Relaxed point defects in ZrNiIr (Imma)

Each is one defect in a periodic cell, named by the atoms that it adds and removes. Nearby atoms may have rearranged, and its site needn't be the most stable one. Unless it was free, the lattice is the bulk crystal's, which may come from another functional.

One Ni vacancy (Ir16Ni15Zr16), relaxed in r2SCAN:
47
Lattice="0 -9.7312 0 -5.2877 4.8656 7.1061 -5.2877 -4.8656 -7.1061" pbc="T T T"
Ni -5.288 -12.181 -7.002
Ir -6.592 -3.706 -5.305
Ir -3.984 -3.706 -5.305
Zr -5.288 -10.908 -4.484
Zr -5.288 -6.051 -4.474
Ni -7.828 -9.732 -3.58
Ni -2.747 -9.732 -3.58
Ni -2.644 -7.298 -3.553
Ni -2.644 -2.433 -3.553
Zr -5.288 -8.477 -2.669
Zr -5.288 -3.646 -2.608
Ir -6.615 -6.052 -1.798
Ir -3.961 -6.052 -1.798
Ir -6.606 -1.24 -1.76
Ir -3.97 -1.24 -1.76
Ir -9.253 -6.145 -1.725
Ir -1.322 -6.145 -1.725
Zr -7.876 -8.533 -0.949
Zr -2.7 -8.533 -0.949
Zr -7.926 -3.633 -0.893
Zr -2.65 -3.633 -0.893
Ni -5.288 -7.303 -0.04
Ni -5.288 -4.866 0
Ni 0 -4.866 0
Ni -5.288 -2.428 0.04
Ni -5.288 0 0
Zr -7.926 -6.098 0.893
Zr -2.65 -6.098 0.893
Zr -7.876 -1.199 0.949
Zr -2.7 -1.199 0.949
Ir -9.253 -3.587 1.725
Ir -1.322 -3.587 1.725
Ir -6.606 -8.491 1.76
Ir -3.97 -8.491 1.76
Ir -6.615 -3.679 1.798
Ir -3.961 -3.679 1.798
Zr -5.288 -6.085 2.608
Zr -5.288 -1.254 2.669
Ni -2.644 -2.433 3.553
Ni -7.828 0.001 3.58
Ni -2.747 0.001 3.58
Ni -2.644 2.433 3.553
Zr -5.288 -3.681 4.474
Zr -5.288 1.177 4.484
Ir -6.592 -6.025 5.305
Ir -3.984 -6.025 5.305
Ni -5.288 2.45 7.002
